Relaxed structures from a DFT study of the 180° domain wall on (11-20) in wurtzite Ga0.817Sc0.183N

They can include metastable forms and reference structures, such as a clean host or a free molecule. Learned potentials proposed many of the starting structures, and made any amorphous part.

The alloy with the wall at one place (Ga98N120Sc22), relaxed in r2SCAN+rVV10:
240
Lattice="10.3968 0 0.0058 0 11.2261 0 0.0145 2.8056 24.4167" pbc="T T T"
Ga 7.491 4.969 0.84
N 8.113 8.551 0.845
Ga 10.084 8.649 0.842
Sc 7.696 10.536 0.838
N 2.777 3.118 0.888
N 8.029 3.091 0.856
Ga 10.043 3.114 0.874
Sc 4.885 3.178 0.928
N 0.245 4.933 0.859
Ga 2.223 4.949 0.9
N 5.521 5.108 0.895
N 2.857 8.742 0.886
Ga 4.859 8.69 0.916
N 5.592 10.441 0.888
Ga 2.19 10.545 0.886
N 0.146 10.562 0.855
N 2.795 0.303 2.437
N 8.123 5.923 2.387
Ga 10.056 5.885 2.434
N 0.336 7.7 2.37
Ga 7.42 7.735 2.427
Ga 2.266 7.76 2.434
Ga 10.044 0.337 2.515
Ga 2.2 2.149 2.459
N 0.252 2.181 2.463
Ga 7.477 2.156 2.516
N 2.862 5.895 2.478
Ga 4.82 5.926 2.478
N 5.464 7.752 2.496
Sc 4.896 11.455 2.513
N 8.094 0.323 2.598
N 5.547 2.164 2.59
N 5.413 4.935 4.042
N 8.007 8.678 4.047
N 2.875 8.763 4.005
N 8.132 3.02 4.123
N 2.854 3.051 4.074
Ga 4.824 3.09 4.118
Ga 10.064 3.079 4.116
Ga 2.232 4.911 4.071
N 0.249 4.965 4.091
Sc 7.489 4.97 4.103
Ga 4.855 8.678 4.091
Sc 10.082 8.703 4.076
Ga 2.252 10.622 4.082
N 0.31 10.686 4.105
N 5.51 10.494 4.244
Ga 7.454 10.561 4.156
Ga 7.451 2.133 5.704
N 0.306 2.176 5.727
Ga 2.256 2.154 5.714
N 5.483 2.16 5.696
N 2.895 5.733 5.686
Ga 4.843 5.802 5.664
Sc 2.343 7.731 5.737
N 5.433 7.664 5.655
Ga 7.423 7.774 5.674
N 2.888 11.522 5.711
Ga 4.851 11.548 5.726
N 8.113 11.534 5.714
Ga 10.06 11.559 5.722
Ga 10.06 5.884 5.763
N 8.116 5.957 5.825
N 0.28 7.722 5.786
N 5.535 4.866 7.212
N 8.056 8.815 7.198
N 2.891 3.056 7.343
Ga 4.858 3.054 7.303
N 8.098 3.051 7.311
Ga 10.052 3.07 7.343
N 0.281 4.92 7.341
Ga 2.241 4.907 7.309
Ga 7.476 4.899 7.326
Ga 10.037 8.738 7.31
N 0.282 10.597 7.319
Ga 2.244 10.614 7.339
Ga 7.474 10.669 7.314
N 5.537 10.758 7.329
N 2.867 8.789 7.428
Sc 4.942 8.785 7.356
N 2.84 5.953 8.845
Ga 2.252 2.122 8.944
N 5.497 2.193 8.934
Ga 7.456 2.163 8.934
Sc 4.926 5.867 8.921
N 0.188 7.76 8.941
Ga 2.196 7.792 8.944
Sc 7.616 7.776 8.939
N 2.89 11.514 8.946
Ga 10.059 11.528 8.935
Ga 4.854 11.568 8.927
N 8.111 11.553 8.93
N 0.292 2.154 8.95
N 8.062 5.737 8.98
Ga 10.031 5.836 8.952
N 5.561 7.791 9.031
N 5.514 10.523 10.422
N 0.309 10.598 10.529
Ga 7.457 10.62 10.506
N 2.912 2.968 10.564
N 8.09 3.042 10.562
Ga 4.853 3.067 10.555
Ga 10.037 3.065 10.578
N 0.224 4.925 10.563
Sc 2.286 4.944 10.575
Ga 7.442 4.875 10.623
N 2.862 8.706 10.565
Ga 4.841 8.711 10.566
N 8.167 8.849 10.591
Ga 10.084 8.755 10.573
Ga 2.259 10.578 10.555
N 5.466 4.915 10.689
N 5.508 2.164 12.083
Ga 10.066 5.897 12.144
N 0.253 7.742 12.122
N 8.019 11.533 12.141
Ga 10.04 11.523 12.113
N 0.285 2.13 12.168
Ga 2.276 2.075 12.158
Ga 7.474 2.151 12.159
N 8.088 5.809 12.173
N 2.868 5.975 12.246
Ga 4.86 5.991 12.205
Ga 2.266 7.776 12.165
N 5.436 7.824 12.19
Sc 7.546 7.785 12.226
N 2.843 11.47 12.175
Sc 4.951 11.461 12.159
Ga 0.319 8.696 13.83
N 10.089 10.504 13.768
Ga 0.382 3.15 13.858
N 2.408 3.113 13.854
Sc 5.477 3.147 13.867
N 7.579 3.117 13.856
Ga 8.188 4.915 13.891
Ga 2.945 4.997 13.923
N 10.181 4.964 13.863
N 4.916 5.098 13.907
N 2.309 8.714 13.87
Ga 5.54 8.705 13.947
Ga 2.954 10.525 13.884
Ga 8.12 10.577 13.862
N 7.502 8.774 14.035
N 4.928 10.496 13.99
Ga 8.169 2.222 15.449
N 10.091 7.697 15.364
Ga 2.967 7.775 15.441
N 2.401 11.524 15.436
Sc 0.323 11.551 15.433
N 7.528 11.621 15.372
Ga 2.974 2.147 15.478
N 10.117 2.3 15.467
Ga 0.369 5.882 15.458
N 2.32 5.917 15.512
Ga 5.578 5.916 15.49
N 7.535 5.865 15.473
N 4.924 7.744 15.497
Ga 8.159 7.711 15.492
Ga 5.567 11.512 15.481
N 4.909 2.093 15.565
N 4.94 4.924 17.047
N 2.357 8.777 17
Ga 3.031 10.602 17.037
Ga 0.363 3.14 17.095
N 2.32 3.095 17.058
Ga 5.574 3.076 17.09
N 7.535 3.094 17.095
Ga 2.974 4.922 17.079
Ga 8.168 4.951 17.097
N 10.12 4.986 17.101
Ga 5.587 8.638 17.089
N 7.571 8.551 17.144
Sc 0.282 8.696 17.086
N 5.049 10.547 17.115
Sc 7.999 10.593 17.123
N 10.051 10.644 17.163
Ga 5.586 5.827 18.649
N 4.97 7.66 18.633
N 2.312 11.589 18.562
Ga 2.961 2.188 18.67
N 4.92 2.17 18.673
Ga 8.168 2.198 18.726
N 10.128 2.201 18.72
N 2.293 5.723 18.708
Ga 0.359 5.814 18.749
N 7.553 5.844 18.732
Sc 2.904 7.694 18.69
Ga 0.363 11.574 18.687
Ga 5.553 11.562 18.724
Ga 8.204 7.691 18.768
N 10.176 7.672 18.833
N 7.512 11.601 18.859
N 4.899 4.913 20.21
N 4.873 10.608 20.237
N 2.317 3.048 20.331
Ga 0.373 3.083 20.339
Ga 5.559 3.094 20.26
N 7.53 3.106 20.324
Ga 2.956 4.894 20.325
Ga 8.19 4.942 20.347
Sc 5.581 8.707 20.3
N 7.679 8.724 20.343
Sc 2.818 10.617 20.331
N 10.252 10.596 20.346
N 10.146 4.928 20.382
N 2.313 8.621 20.436
Ga 0.364 8.666 20.399
Ga 8.26 10.6 20.362
N 4.863 13.422 21.814
Sc 5.526 5.906 21.936
N 7.611 5.926 21.933
Sc 5.558 11.511 21.945
Ga 8.196 13.395 21.919
Ga 0.394 5.886 21.972
N 2.365 5.869 21.97
N 10.172 7.742 22.014
Ga 2.954 7.759 22.047
Ga 8.227 7.763 21.96
N 4.885 7.856 22.049
Ga 0.379 11.538 22.006
N 7.652 11.511 21.979
Ga 2.937 13.412 21.97
N 10.153 13.389 21.963
N 2.322 11.584 22.106
Ga 0.346 3.125 23.549
Sc 5.485 3.074 23.549
N 7.578 3.154 23.455
Ga 8.181 4.965 23.517
N 7.561 8.687 23.516
Ga 8.204 10.491 23.537
N 10.181 10.536 23.541
N 2.349 3.111 23.599
Ga 2.911 4.96 23.609
N 4.883 4.978 23.593
N 10.169 4.961 23.577
Ga 0.373 8.712 23.572
N 2.34 8.717 23.617
Ga 5.566 8.774 23.599
Ga 2.939 10.553 23.62
N 4.913 10.554 23.65

The alloy with the wall at one place (Ga98N120Sc22), relaxed in r2SCAN+rVV10:
240
Lattice="10.3968 0 -0.0014 0 11.2261 0.0022 -0.0023 2.8105 24.4165" pbc="T T T"
N 0.33 10.479 0.72
N 2.815 3.13 0.816
Sc 4.918 3.149 0.845
N 8.007 3.096 0.847
Ga 10.03 3.147 0.838
N 0.228 4.959 0.833
Ga 10.056 8.697 0.807
Ga 2.293 10.519 0.814
Ga 7.462 4.944 0.872
Ga 2.218 4.966 0.897
N 5.492 5.1 0.88
N 2.935 8.718 0.852
Ga 4.898 8.701 0.906
Ga 7.452 10.582 0.887
N 8.076 8.772 1.002
N 5.469 10.512 0.972
N 0.319 7.696 2.318
N 2.808 0.323 2.396
Sc 10.141 0.336 2.382
N 8.087 0.364 2.386
Ga 2.238 2.207 2.418
N 0.299 2.32 2.448
Ga 10.036 5.881 2.428
Ga 2.25 7.75 2.376
N 5.484 2.075 2.536
Ga 7.432 2.167 2.465
N 2.873 5.896 2.481
Ga 4.831 5.923 2.464
N 8.085 5.891 2.456
N 5.475 7.75 2.475
Ga 7.428 7.738 2.501
Ga 4.79 11.492 2.483
N 2.874 3.09 4.04
N 5.488 4.917 4.002
N 2.814 8.743 3.978
Ga 4.796 8.696 4.032
Ga 2.246 10.622 4.041
Ga 4.835 3.079 4.056
N 8.08 3.103 4.067
Ga 10.037 3.14 4.082
Ga 2.228 4.926 4.065
N 0.266 4.999 4.086
Ga 7.442 4.951 4.06
N 8.047 8.605 4.117
Sc 10.114 8.647 4.083
N 5.361 10.55 4.073
Sc 7.44 10.581 4.078
N 0.278 10.637 4.159
N 5.473 2.179 5.646
Ga 4.854 5.794 5.61
N 5.427 7.653 5.566
N 2.879 11.583 5.604
Ga 4.826 11.567 5.628
N 0.282 2.199 5.695
Ga 2.239 2.192 5.661
Ga 7.433 2.203 5.689
N 2.907 5.712 5.697
N 8.066 5.86 5.688
Ga 10.022 5.863 5.731
Sc 2.321 7.69 5.726
Ga 7.412 7.697 5.683
Ga 10.031 11.571 5.737
N 0.251 7.694 5.832
N 8.092 11.603 5.767
Ga 4.835 3.098 7.236
N 5.51 4.918 7.192
N 5.511 10.662 7.186
N 2.861 3.055 7.328
N 8.096 3.111 7.275
Ga 10.038 3.094 7.312
N 0.256 4.941 7.341
Ga 2.214 4.902 7.329
Ga 7.448 4.945 7.291
Sc 4.977 8.701 7.3
N 7.977 8.701 7.309
N 0.143 10.574 7.348
Sc 2.225 10.601 7.329
Ga 7.465 10.623 7.31
N 2.913 8.666 7.428
Ga 9.969 8.692 7.35
N 5.542 2.242 8.799
N 0.239 2.152 8.933
Ga 7.464 2.198 8.866
N 2.772 5.875 8.948
Sc 4.858 5.904 8.913
N 8.059 5.923 8.905
Ga 10.028 5.902 8.943
Sc 4.92 11.538 8.943
Ga 2.2 2.169 8.97
Ga 2.192 7.744 8.983
N 0.235 7.768 8.96
Ga 7.464 7.783 8.98
N 8.014 11.525 8.975
Ga 9.984 11.52 8.963
N 2.85 11.58 9.034
N 5.539 7.829 9.07
N 8.057 3.162 10.43
Sc 4.885 3.083 10.535
Ga 10.055 3.129 10.517
Ga 2.204 4.939 10.549
Ga 7.497 4.991 10.523
N 8.116 8.706 10.532
Ga 10.081 8.741 10.544
N 0.253 10.579 10.52
Ga 2.243 10.554 10.544
N 2.778 3.108 10.571
N 0.221 4.968 10.55
N 5.523 4.977 10.564
N 2.811 8.707 10.552
Ga 4.811 8.752 10.585
N 5.48 10.514 10.629
Ga 7.448 10.497 10.556
Sc 8.085 2.151 12.237
N 10.19 2.166 12.24
Ga 8.172 7.761 12.244
N 10.157 7.765 12.25
N 7.517 11.433 12.248
Ga 0.326 11.529 12.227
N 4.916 2.011 12.285
Ga 2.904 2.097 12.256
Ga 0.311 5.93 12.263
N 2.321 5.914 12.258
N 7.645 5.91 12.262
Sc 5.536 5.986 12.316
Ga 2.886 7.77 12.278
N 4.842 7.891 12.297
Ga 5.539 11.439 12.313
N 2.313 11.495 12.254
N 10.076 10.499 13.726
Ga 0.374 3.132 13.843
Ga 0.372 8.689 13.838
N 7.464 8.726 13.762
Ga 8.142 10.532 13.797
Ga 2.95 10.579 13.836
N 2.353 3.093 13.856
N 7.522 3.141 13.944
Ga 2.91 4.973 13.865
Ga 8.184 4.953 13.885
N 10.144 4.983 13.862
N 2.32 8.714 13.878
Ga 5.519 8.742 13.856
N 4.908 10.572 13.91
Sc 5.457 3.062 13.959
N 4.829 5.001 13.967
Sc 0.218 11.531 15.44
N 2.275 11.557 15.373
Ga 2.928 2.147 15.504
Ga 8.14 2.207 15.516
N 10.087 2.305 15.477
N 7.485 5.804 15.496
Ga 0.361 5.906 15.492
N 2.31 5.877 15.481
Ga 5.529 5.886 15.52
Ga 2.961 7.721 15.458
N 4.952 7.755 15.462
Sc 8.087 7.774 15.491
N 10.157 7.768 15.461
Ga 5.583 11.467 15.505
N 7.598 11.501 15.457
N 4.881 2.049 15.659
N 4.923 10.485 17.026
Ga 0.342 3.145 17.099
N 2.291 3.112 17.087
Ga 5.542 3.127 17.131
N 7.506 3.108 17.125
Ga 8.148 4.946 17.107
Ga 2.94 4.96 17.095
N 4.896 4.959 17.098
N 10.108 4.996 17.111
Ga 0.345 8.632 17.117
N 2.283 8.551 17.067
Ga 5.541 8.668 17.091
Sc 2.857 10.537 17.068
Ga 8.171 10.584 17.125
N 7.501 8.753 17.225
N 10.162 10.509 17.204
N 4.871 7.673 18.607
N 7.545 11.601 18.631
Ga 2.93 2.245 18.724
Ga 8.164 2.201 18.714
N 10.126 2.179 18.703
N 4.865 2.336 18.733
Ga 0.349 5.882 18.736
N 2.304 5.85 18.731
Ga 5.542 5.863 18.691
N 7.508 5.879 18.706
Ga 2.933 7.698 18.666
N 10.12 7.732 18.736
Sc 5.473 11.589 18.684
Ga 8.16 7.728 18.755
Ga 0.388 11.545 18.76
N 2.358 11.611 18.787
N 2.347 8.743 20.225
Ga 0.343 3.11 20.317
N 2.288 3.112 20.333
N 7.518 3.124 20.326
Ga 5.551 3.153 20.323
Ga 2.953 4.94 20.339
N 4.92 5.007 20.335
Ga 8.144 4.965 20.321
N 10.097 4.959 20.334
Sc 5.498 8.63 20.337
Ga 0.379 8.707 20.307
Sc 8.166 10.579 20.312
N 7.575 8.588 20.385
Ga 2.93 10.611 20.357
N 4.89 10.587 20.393
N 10.239 10.586 20.358
N 4.861 13.352 21.814
Ga 5.579 5.906 21.947
Ga 5.528 11.557 21.925
N 7.461 11.649 21.915
Ga 2.935 13.38 21.901
Ga 8.161 13.438 21.943
N 10.127 13.389 21.919
Ga 0.332 5.849 21.966
N 2.262 5.776 21.95
N 7.541 5.856 21.955
Ga 8.211 7.693 21.982
Sc 2.835 7.759 22.008
N 10.202 7.75 21.96
Ga 0.374 11.528 21.979
N 2.33 11.523 21.992
N 4.896 7.715 22.072
Ga 0.372 3.104 23.498
N 2.399 3.089 23.536
Sc 5.445 3.053 23.549
Ga 2.933 4.94 23.54
N 4.907 4.989 23.47
N 7.548 8.595 23.542
N 10.078 10.58 23.51
N 7.554 3.087 23.565
Ga 8.126 4.914 23.558
N 10.113 4.932 23.572
Ga 5.554 8.734 23.558
Ga 0.306 8.775 23.57
Ga 2.978 10.596 23.572
N 5.02 10.606 23.565
Sc 7.977 10.596 23.602
N 2.292 8.824 23.677

The alloy with the wall at one place (Ga98N120Sc22), relaxed in r2SCAN+rVV10:
240
Lattice="10.3968 0 0 0 11.2261 0 -0.0055 2.8153 24.4159" pbc="T T T"
N 0.327 10.48 0.72
N 2.812 3.131 0.813
N 8.006 3.097 0.847
Ga 10.029 3.149 0.839
Sc 4.916 3.151 0.841
N 0.226 4.961 0.831
Ga 10.054 8.698 0.808
Ga 2.29 10.52 0.813
Ga 7.461 4.945 0.872
Ga 2.216 4.967 0.894
N 5.49 5.102 0.877
N 2.932 8.719 0.851
Ga 4.896 8.701 0.906
Ga 7.45 10.582 0.886
N 8.074 8.773 1.003
N 5.467 10.513 0.969
N 0.315 7.698 2.318
N 2.804 0.323 2.396
Sc 10.139 0.337 2.384
N 8.084 0.364 2.387
Ga 2.234 2.208 2.413
N 0.296 2.321 2.448
Ga 10.033 5.883 2.427
Ga 2.247 7.751 2.375
N 5.482 2.075 2.528
Ga 7.43 2.168 2.466
N 2.87 5.897 2.477
Ga 4.828 5.924 2.46
N 8.082 5.891 2.456
Ga 7.425 7.739 2.501
N 5.472 7.75 2.474
Ga 4.786 11.493 2.477
N 2.87 3.09 4.035
Ga 4.834 3.078 4.048
N 5.484 4.917 3.995
N 2.81 8.744 3.976
Ga 4.792 8.696 4.032
Ga 2.242 10.621 4.042
N 8.077 3.103 4.072
Ga 10.033 3.142 4.085
Ga 2.225 4.928 4.06
N 0.263 5 4.083
Ga 7.438 4.951 4.06
N 8.041 8.606 4.12
Sc 10.108 8.649 4.085
N 5.356 10.549 4.067
Sc 7.434 10.583 4.078
N 0.274 10.638 4.16
Ga 2.229 2.188 5.65
N 5.473 2.173 5.631
Ga 4.85 5.796 5.601
N 5.422 7.655 5.567
N 2.871 11.581 5.606
Ga 4.818 11.565 5.623
N 0.274 2.203 5.698
Ga 7.432 2.2 5.693
N 2.903 5.716 5.691
N 8.061 5.859 5.689
Ga 10.016 5.867 5.726
Sc 2.312 7.692 5.722
Ga 7.404 7.696 5.683
Ga 10.029 11.573 5.737
N 0.243 7.698 5.836
N 8.09 11.6 5.77
Ga 4.821 3.101 7.207
N 5.511 4.907 7.17
N 5.503 10.648 7.171
N 2.861 3.063 7.306
N 8.097 3.111 7.293
Ga 10.042 3.094 7.331
N 0.258 4.938 7.329
Ga 2.21 4.901 7.322
Ga 7.443 4.942 7.296
Sc 4.962 8.694 7.309
N 7.977 8.702 7.314
Sc 2.23 10.603 7.349
Ga 7.451 10.616 7.309
N 2.9 8.666 7.428
Ga 9.963 8.699 7.363
N 0.142 10.578 7.353
N 5.48 2.246 8.762
Ga 2.268 2.143 8.924
N 0.264 2.151 8.923
Ga 7.444 2.199 8.857
N 2.74 5.88 8.926
Sc 4.853 5.892 8.889
N 8.054 5.901 8.898
Ga 10.069 5.92 8.907
Ga 7.477 7.741 8.948
Sc 4.985 11.53 8.942
Ga 9.992 11.561 8.927
Ga 2.206 7.73 8.956
N 0.204 7.775 8.954
N 5.51 7.796 9.047
N 7.958 11.54 8.96
N 2.88 11.571 9.025
N 7.553 3.154 10.548
Ga 0.366 3.124 10.638
N 2.371 3.104 10.639
Sc 5.442 3.091 10.607
Ga 8.169 4.96 10.627
N 10.161 4.959 10.624
N 2.289 8.723 10.648
N 7.574 8.689 10.646
N 10.095 10.583 10.611
Ga 2.872 4.968 10.655
N 4.836 4.989 10.693
Ga 5.582 8.73 10.726
Ga 0.309 8.75 10.653
Ga 2.975 10.534 10.671
N 4.937 10.502 10.745
Ga 8.118 10.524 10.654
Ga 2.926 2.108 12.238
Sc 8.165 2.144 12.221
N 10.245 2.153 12.243
Ga 0.35 5.913 12.224
N 7.628 5.896 12.246
Ga 2.924 7.806 12.235
Ga 8.197 7.766 12.226
N 10.141 7.763 12.233
N 7.474 11.425 12.226
Ga 0.379 11.488 12.186
N 2.32 11.478 12.23
N 4.875 2.009 12.269
N 2.311 5.929 12.251
Sc 5.538 5.965 12.299
N 4.852 7.892 12.286
Ga 5.536 11.43 12.293
N 10.081 10.5 13.719
Ga 0.377 8.684 13.842
N 7.472 8.719 13.77
Ga 8.138 10.532 13.799
Ga 2.957 10.579 13.848
Ga 0.397 3.134 13.862
N 2.373 3.098 13.86
Sc 5.453 3.055 13.947
N 7.53 3.122 13.919
Ga 8.191 4.946 13.879
Ga 2.92 4.982 13.874
N 10.156 4.986 13.852
N 2.332 8.709 13.872
Ga 5.521 8.739 13.874
N 4.917 10.576 13.922
N 4.842 5.009 13.972
Sc 0.218 11.531 15.432
N 2.277 11.563 15.371
Ga 2.937 2.151 15.505
Ga 8.142 2.207 15.509
N 10.09 2.307 15.48
N 7.492 5.796 15.49
Ga 0.365 5.903 15.485
N 2.314 5.88 15.484
Ga 5.537 5.887 15.522
Ga 2.963 7.724 15.456
N 4.955 7.755 15.471
Sc 8.092 7.768 15.493
N 10.164 7.766 15.462
Ga 5.588 11.467 15.509
N 7.604 11.502 15.456
N 4.891 2.053 15.656
N 4.925 10.488 17.032
Ga 0.346 3.146 17.102
N 2.296 3.114 17.088
Ga 5.547 3.129 17.13
N 7.511 3.107 17.12
Ga 8.153 4.944 17.105
Ga 2.944 4.961 17.097
N 4.901 4.96 17.099
N 10.113 4.997 17.11
Ga 0.35 8.633 17.116
N 2.287 8.554 17.067
Ga 5.545 8.671 17.096
Sc 2.86 10.54 17.069
Ga 8.177 10.583 17.124
N 7.505 8.754 17.225
N 10.168 10.51 17.202
N 4.874 7.674 18.609
N 7.55 11.601 18.629
Ga 2.933 2.246 18.724
Ga 8.167 2.201 18.712
N 10.129 2.18 18.704
N 4.868 2.338 18.731
Ga 0.353 5.884 18.735
N 2.308 5.852 18.731
Ga 5.545 5.864 18.691
N 7.512 5.88 18.704
Ga 2.936 7.7 18.666
N 10.123 7.733 18.736
Sc 5.477 11.591 18.687
Ga 8.163 7.729 18.754
Ga 0.39 11.546 18.758
N 2.36 11.613 18.788
N 2.348 8.744 20.224
Ga 0.345 3.111 20.317
N 2.29 3.114 20.333
N 7.52 3.124 20.323
Ga 5.553 3.154 20.322
Ga 2.955 4.942 20.338
N 4.922 5.008 20.335
Ga 8.147 4.965 20.32
N 10.098 4.96 20.334
Sc 5.5 8.632 20.338
Ga 0.38 8.709 20.306
Sc 8.168 10.58 20.312
N 7.578 8.589 20.384
Ga 2.931 10.612 20.358
N 4.891 10.589 20.394
N 10.241 10.587 20.358
N 4.862 13.353 21.812
N 2.262 5.777 21.949
Ga 5.58 5.907 21.946
Ga 5.529 11.559 21.926
N 7.462 11.65 21.914
Ga 2.935 13.381 21.901
Ga 8.162 13.44 21.942
N 10.128 13.391 21.919
Ga 0.332 5.85 21.965
N 7.542 5.857 21.954
Ga 8.212 7.694 21.981
Sc 2.835 7.76 22.007
N 10.203 7.751 21.96
Ga 0.375 11.53 21.979
N 2.331 11.524 21.992
N 4.896 7.716 22.071
Ga 0.371 3.105 23.497
N 2.397 3.09 23.536
Sc 5.446 3.055 23.547
Ga 2.932 4.941 23.538
N 4.906 4.99 23.467
N 7.549 8.596 23.541
N 10.077 10.582 23.51
N 7.554 3.088 23.564
Ga 8.125 4.915 23.558
N 10.112 4.934 23.572
Ga 5.554 8.736 23.556
Ga 0.305 8.777 23.568
Ga 2.977 10.597 23.571
N 5.019 10.607 23.565
Sc 7.975 10.597 23.602
N 2.291 8.825 23.675

The alloy with the wall at one place (Ga98N120Sc22), relaxed in r2SCAN+rVV10:
240
Lattice="10.3968 0 0 0 11.2261 0 -0.0055 2.8153 24.4159" pbc="T T T"
N 0.336 10.479 0.725
N 2.821 3.131 0.821
Ga 10.037 3.148 0.844
N 0.235 4.96 0.837
Ga 10.062 8.697 0.813
Ga 2.299 10.52 0.818
Sc 4.924 3.149 0.851
N 8.013 3.097 0.851
Ga 7.468 4.945 0.876
Ga 2.225 4.967 0.902
N 5.497 5.101 0.884
N 2.941 8.719 0.857
Ga 4.904 8.701 0.911
Ga 7.457 10.582 0.891
N 8.082 8.773 1.007
N 5.475 10.513 0.977
N 0.325 7.697 2.323
N 2.814 0.323 2.401
Sc 10.148 0.336 2.388
N 8.094 0.364 2.389
Ga 2.245 2.208 2.422
Ga 10.042 5.881 2.434
Ga 2.256 7.75 2.381
N 5.49 2.075 2.541
Ga 7.439 2.167 2.469
N 0.306 2.32 2.451
N 2.88 5.897 2.486
Ga 4.838 5.923 2.468
N 8.092 5.891 2.459
N 5.481 7.75 2.479
Ga 7.435 7.738 2.505
Ga 4.796 11.493 2.485
N 2.881 3.09 4.044
N 5.494 4.917 4.005
N 2.821 8.743 3.983
Ga 4.803 8.695 4.035
Ga 2.253 10.621 4.046
Ga 4.843 3.079 4.062
N 8.087 3.103 4.07
Ga 10.044 3.139 4.086
Ga 2.235 4.926 4.07
N 0.274 4.998 4.089
Ga 7.449 4.95 4.062
N 8.054 8.604 4.121
Sc 10.121 8.646 4.09
N 5.368 10.549 4.077
Sc 7.447 10.58 4.08
N 0.286 10.636 4.162
Ga 4.86 5.794 5.612
N 5.435 7.653 5.57
N 2.886 11.582 5.61
Ga 4.833 11.567 5.632
N 0.29 2.198 5.696
Ga 2.247 2.192 5.665
N 5.48 2.178 5.651
Ga 7.441 2.201 5.691
N 2.914 5.712 5.703
N 8.074 5.859 5.688
Ga 10.03 5.861 5.734
Sc 2.328 7.689 5.732
Ga 7.42 7.696 5.685
Ga 10.04 11.57 5.74
N 0.259 7.691 5.838
N 8.101 11.602 5.766
Ga 4.846 3.097 7.243
N 5.519 4.917 7.19
N 5.52 10.662 7.189
N 2.872 3.057 7.331
N 8.102 3.109 7.276
Ga 10.044 3.089 7.315
N 0.265 4.936 7.343
Ga 2.224 4.905 7.34
Ga 7.458 4.943 7.291
Sc 4.983 8.7 7.304
N 7.987 8.702 7.31
N 0.153 10.569 7.349
Sc 2.237 10.602 7.339
Ga 7.474 10.623 7.311
N 2.919 8.665 7.436
Ga 9.981 8.688 7.36
N 5.544 2.252 8.817
N 0.247 2.143 8.928
Ga 7.473 2.203 8.874
Sc 4.875 5.886 8.915
N 8.064 5.921 8.899
Ga 10.034 5.904 8.934
Sc 4.94 11.538 8.944
Ga 2.206 2.167 8.96
N 2.779 5.869 8.964
Ga 2.209 7.746 8.99
N 0.242 7.773 8.972
Ga 7.468 7.779 8.969
N 8.017 11.519 8.975
Ga 9.994 11.511 8.959
N 2.864 11.575 9.044
N 5.539 7.823 9.07
N 8.116 3.172 10.423
Ga 10.053 3.118 10.523
Ga 7.489 4.995 10.534
N 0.286 10.559 10.534
N 2.74 3.106 10.592
Sc 4.845 3.065 10.565
N 5.564 4.95 10.579
N 0.218 4.981 10.572
Ga 2.167 4.966 10.593
N 2.859 8.707 10.586
Ga 4.822 8.737 10.617
N 8.108 8.692 10.555
Ga 10.048 8.704 10.588
Ga 7.439 10.519 10.586
Ga 2.241 10.575 10.591
N 5.508 10.529 10.664
Ga 7.437 7.794 12.136
N 8.11 11.4 12.13
Ga 10.071 11.471 12.115
N 5.546 2.034 12.173
N 0.163 2.148 12.184
Ga 2.194 2.109 12.166
Sc 7.648 2.142 12.161
N 2.793 5.897 12.175
N 8.018 5.929 12.185
Ga 10.027 5.943 12.164
Sc 4.908 5.959 12.226
Ga 2.251 7.741 12.163
N 0.269 7.753 12.161
N 5.461 7.896 12.2
N 2.855 11.516 12.172
Ga 4.876 11.49 12.195
N 7.506 8.754 13.823
Ga 8.152 10.526 13.84
N 10.134 10.483 13.78
N 2.341 3.095 13.871
Ga 0.321 3.17 13.893
Ga 8.124 4.944 13.921
Ga 2.897 4.951 13.893
N 10.117 4.996 13.877
Ga 0.362 8.689 13.881
N 2.354 8.7 13.878
Ga 5.529 8.783 13.899
Ga 2.921 10.553 13.876
N 4.91 10.588 13.919
Sc 5.44 3.053 13.956
N 7.525 3.137 13.965
N 4.856 4.989 14.011
Ga 2.97 7.72 15.45
N 2.278 11.563 15.382
Ga 2.928 2.149 15.503
Ga 8.133 2.213 15.528
N 10.074 2.314 15.496
N 7.477 5.812 15.517
Ga 0.36 5.904 15.488
N 2.308 5.878 15.482
Ga 5.534 5.896 15.532
N 4.953 7.762 15.465
Sc 8.102 7.771 15.505
N 10.169 7.759 15.478
Sc 0.228 11.544 15.451
Ga 5.588 11.474 15.498
N 7.598 11.516 15.462
N 4.878 2.048 15.664
N 4.93 10.49 17.028
N 2.293 3.114 17.091
Ga 5.54 3.133 17.134
N 7.503 3.113 17.139
Ga 0.344 3.152 17.114
Ga 8.15 4.947 17.12
Ga 2.942 4.961 17.102
N 4.896 4.966 17.11
N 10.111 5.001 17.118
Ga 0.356 8.637 17.127
N 2.291 8.552 17.066
Ga 5.547 8.673 17.098
Sc 2.867 10.537 17.076
Ga 8.176 10.586 17.131
N 7.505 8.758 17.235
N 10.166 10.51 17.212
N 4.876 7.678 18.612
N 7.551 11.604 18.635
Ga 2.933 2.247 18.729
Ga 8.165 2.205 18.723
N 10.129 2.181 18.713
N 4.867 2.339 18.738
Ga 0.353 5.886 18.742
N 2.307 5.854 18.736
Ga 5.545 5.867 18.7
N 7.512 5.885 18.716
Ga 2.938 7.701 18.669
N 10.125 7.736 18.744
Sc 5.479 11.593 18.686
Ga 8.164 7.733 18.763
Ga 0.392 11.546 18.766
N 2.361 11.613 18.792
N 2.352 8.745 20.228
Ga 0.347 3.112 20.325
N 2.292 3.115 20.338
N 7.522 3.127 20.334
Ga 5.554 3.155 20.328
Ga 2.957 4.943 20.344
N 4.923 5.01 20.343
Ga 8.148 4.968 20.329
N 10.101 4.962 20.342
Sc 5.503 8.634 20.342
Ga 0.384 8.71 20.314
Sc 8.171 10.583 20.317
N 7.58 8.592 20.393
Ga 2.936 10.614 20.363
N 4.895 10.591 20.396
N 10.244 10.588 20.365
N 4.866 13.354 21.819
Ga 5.533 11.559 21.93
N 7.466 11.651 21.919
Ga 2.939 13.382 21.906
Ga 8.166 13.441 21.949
N 10.132 13.391 21.927
N 2.267 5.778 21.955
Ga 0.337 5.851 21.972
Ga 5.584 5.908 21.953
N 7.546 5.859 21.962
Ga 8.217 7.695 21.987
Sc 2.84 7.761 22.012
N 10.208 7.752 21.967
Ga 0.38 11.53 21.985
N 2.336 11.525 21.997
N 4.901 7.717 22.077
Ga 0.378 3.105 23.504
N 2.404 3.091 23.541
Ga 2.938 4.942 23.545
N 4.912 4.991 23.476
N 7.554 8.597 23.548
N 10.084 10.581 23.516
Sc 5.45 3.055 23.554
N 7.559 3.09 23.57
Ga 8.131 4.916 23.564
N 10.118 4.933 23.578
Ga 5.559 8.736 23.563
Ga 0.312 8.777 23.575
Ga 2.984 10.597 23.577
N 5.025 10.607 23.569
Sc 7.982 10.598 23.607
N 2.298 8.825 23.682
